Relaxed structures: AgTaO3/Ba0.5Pb0.5TiO3 on Ba0.5Pb0.5TiO3(001)

Each layer is strained to the substrate's lattice, and an alloy is one ordered cell. In a superlattice, the layers' middles were held while the interfaces relaxed.

Bulk AgTaO3, strained in its (001) plane, started from a⁻a⁻c⁺ tilts (AgTaO3), relaxed in r2SCAN:
{"group": "Pnma", "cell": {"a": 5.606, "b": 7.799, "c": 5.606}, "sites": [["Ag", "4c", 0.0004, 0.75, 0.4972], ["O", "4c", 0.0002, 0.25, 0.0665], ["O", "8d", 0.2492, 0.0335, 0.7492], ["Ta", "4a", 0, 0, 0]]}

Bulk AgTaO3, strained in its (001) plane, started from a⁻a⁻c⁻ tilts (AgTaO3), relaxed in r2SCAN:
{"group": "C2/c", "cell": {"a": 9.559, "b": 5.606, "c": 5.606, "beta": 125.21}, "sites": [["Ag", "4e", 0, 0.2516, 0.25], ["O", "4e", 0, 0.188, 0.75], ["O", "8f", 0.2191, 0.4824, 0.2369], ["Ta", "4c", 0.25, 0.25, 0]]}

A superlattice of the two layers (11 Ag, 7 Ba, 72 O, 6 Pb, 11 Ta and 13 Ti atoms), relaxed in r2SCAN:
120
Lattice="5.606 0 0 0 5.606 0 0 0.2587 47.2487" pbc="T T T"
Ta 0.05 0.029 0.056
O 4.151 1.373 0.085
Ti 2.865 2.836 0.1
O 4.155 4.19 0.075
Ag 2.842 0.107 1.92
Ag 0.009 2.878 1.892
O 2.561 2.796 1.959
O 0.238 5.563 1.989
O 4.394 1.648 3.698
O 4.013 4.454 3.711
Ta 0.011 0.179 3.937
Ta 2.798 2.985 3.903
O 1.569 1.296 4.114
O 1.232 4.1 4.127
Ag 2.797 0.1 5.872
O 5.262 0.067 5.868
O 3.135 2.864 5.861
Ag 5.601 2.901 5.869
O 1.303 1.593 7.569
O 1.5 4.396 7.569
Ta 0 0.094 7.81
Ta 2.803 2.897 7.81
O 4.106 1.398 8.052
O 4.303 4.201 8.052
O 0.348 0.118 9.763
Ag 2.812 0.118 9.763
O 2.455 2.921 9.763
Ag 5.597 2.921 9.763
O 4.303 1.64 11.474
O 4.106 4.443 11.474
Ta 0 0.141 11.715
Ta 2.803 2.944 11.715
O 1.5 1.445 11.957
O 1.303 4.248 11.957
Ag 2.794 0.165 13.668
O 5.258 0.165 13.668
Ag 0.009 2.968 13.668
O 3.151 2.968 13.668
O 1.25 1.736 15.406
O 1.559 4.537 15.378
Ta 2.801 2.883 15.61
Ta 0.013 5.681 15.611
O 4.046 1.424 15.845
O 4.375 4.221 15.827
Ag 2.8 0.16 17.536
O 0.281 0.219 17.556
Ag 5.596 2.958 17.582
O 2.533 3.092 17.552
O 4.279 1.737 19.388
O 4.072 4.585 19.396
Ta 5.601 0.212 19.524
Ta 2.778 3.019 19.516
O 1.499 1.555 19.601
O 1.295 4.353 19.699
O 5.539 0.297 21.476
O 2.949 3.041 21.486
Ba 2.789 0.234 21.582
Ag 5.542 3.043 21.718
Ti 5.501 0.256 23.517
O 4.248 1.633 23.545
O 1.453 1.661 23.474
Ti 2.662 3.05 23.485
O 1.457 4.45 23.46
O 4.263 4.471 23.528
Pb 5.377 3.063 25.436
O 0.036 0.248 25.465
Ba 2.752 0.253 25.476
O 2.887 3.062 25.461
Ti 5.516 0.257 27.444
O 4.268 1.654 27.431
Ti 2.658 3.059 27.445
O 4.268 4.461 27.434
O 1.45 1.663 27.457
O 1.449 4.452 27.461
Ba 2.774 0.258 29.426
O 5.601 0.257 29.424
O 2.889 3.059 29.415
Pb 5.467 3.063 29.424
Ti 0 0.259 31.39
O 1.394 1.668 31.388
O 4.212 1.668 31.391
Ti 2.803 3.062 31.39
O 1.394 4.455 31.388
O 4.212 4.455 31.391
O 0.002 0.258 33.372
Ba 2.803 0.259 33.372
Pb 0 3.062 33.372
O 2.8 3.062 33.372
Ti 0 0.259 35.355
O 1.394 1.668 35.356
O 4.212 1.668 35.353
Ti 2.803 3.062 35.355
O 1.394 4.455 35.356
O 4.212 4.455 35.353
Ba 2.803 0.259 37.337
O 5.604 0.259 37.337
Pb 0 3.062 37.337
O 2.806 3.061 37.337
Ti 0.082 0.267 39.308
O 1.339 1.655 39.31
O 4.16 1.664 39.32
Ti 2.923 3.064 39.323
O 1.335 4.459 39.312
O 4.157 4.454 39.318
O 0.002 0.243 41.304
Ba 2.846 0.262 41.297
Pb 0.224 3.096 41.289
O 2.678 3.062 41.29
Ti 0.076 0.279 43.252
O 1.339 1.645 43.301
O 4.163 1.655 43.26
Ti 2.963 3.067 43.317
O 1.326 4.452 43.303
O 4.155 4.459 43.259
Pb 0.236 3.115 45.216
O 2.756 3.059 45.244
Ba 2.843 0.268 45.267
O 5.541 5.837 45.275
O 1.36 1.671 47.137
O 1.358 4.431 47.123
